Crystal record: Li2TiI6 (R-3)

This crystal was derived from Na2HfI6 (R-3; itself a constructed crystal) by replacing Na by Li, then replacing Hf by Ti.

We optimised the atoms and lattice with plane-wave HSE06+D3 in VASP, keeping the symmetry. For comparison we relaxed it with r2SCAN+D3(BJ) (our DFT code), r2SCAN+rVV10+SOC (our DFT code) and the machine-learned potential PET-OMAD-S+D3(BJ).

Computing times, on virtual CPUs of a shared AMD EPYC server
Method | k-points | One run
HSE06+D3 (VASP) | 2×2×2 | not given
r2SCAN+D3(BJ) (our DFT code) | 4×4×4 | 72 s on 1 CPU
r2SCAN+rVV10+SOC (our DFT code) | 4×4×4 | 35 s on 2 CPUs
RS-DDH (our DFT code) | 3×3×3 | 38 s on 2 CPUs
PET-OMAD-S+D3(BJ) | n/a | under 1 s on 1 CPU
PBEsol+DMFT (w2dynamics) | 6×6×6 | not given
One run is the wall time to compute the 9-atom cell from scratch, at fixed geometry with those k-points, plus any analysis of its bands, orbitals and charges, which differs between methods. One run of RS-DDH (our DFT code) leaves out the run for its permittivity. Semilocal runs correct the energies, forces and stresses of HSE06+D3 (VASP) for a coarse k-mesh, and a single run's time leaves them out. DMFT's k-points and times are for primitive cells, which can have fewer atoms, and one run covers its bands and all the iterations of its loop.

The formation energy's elemental references include the I2 molecule. HSE06+D3 (VASP): In tests on layered crystals, this functional mostly had a layer's own lattice within 1%, but put the layers 2 to 3% too far apart. The HSE06+D3 k-mesh is coarse, which can put its gap about 0.05 eV off.

The crystal is trigonal (R-3). Its primitive cell in fractional coordinates:
a, b, c = 7.959, 7.959, 7.959 Å; α, β, γ = 52.99°, 52.99°, 52.99°
Li 0.6675 0.6675 0.6675
Li 0.3325 0.3325 0.3325
I 0.2353 0.6098 0.9188
I 0.7647 0.3902 0.0812
I 0.6098 0.9188 0.2353
I 0.3902 0.0812 0.7647
I 0.9188 0.2353 0.6098
I 0.0812 0.7647 0.3902
Ti 0 0 0

Li has 6 I at 2.93 Å; Ti has 6 I at 2.74 Å.

At 0 K, HSE06+D3 finds no imaginary vibration at the zone centre.

Property | HSE06+D3 | r2SCAN+D3(BJ) | r2SCAN+rVV10+SOC | PET-OMAD-S+D3(BJ)
Band gap (eV) | 1.83 | 1.01 | 0.69 | n/a
Formation energy (eV/atom) | n/a | −1.329 | −1.340 | −1.291
Volume per atom (Å³) | 33.11 | 32.37 | 32.32 | 28.23
Bulk modulus (GPa) | n/a | n/a | n/a | 23
Harmonic-mean hole mass (m_e) | n/a | 0.60 | 0.50 | n/a
Shear modulus (GPa) | n/a | n/a | n/a | 14

In HSE06+D3 the gap is nearly direct; the valence edge is mainly I p; the conduction edge is mainly Ti d. Dynamical mean-field theory (PBEsol+DMFT in w2dynamics; U = 4.6 eV and J = 0.57 eV on Ti d; a static U of 3 eV on I p) describes the paramagnet at 600 K. Such results depend on U and J, and a gap is typically 0.6 eV off. The paramagnet is an insulator, whose states are 1% Ti d just below the gap and 85% just above. It has a gap of about 1.1 eV and no large unscreened d moment.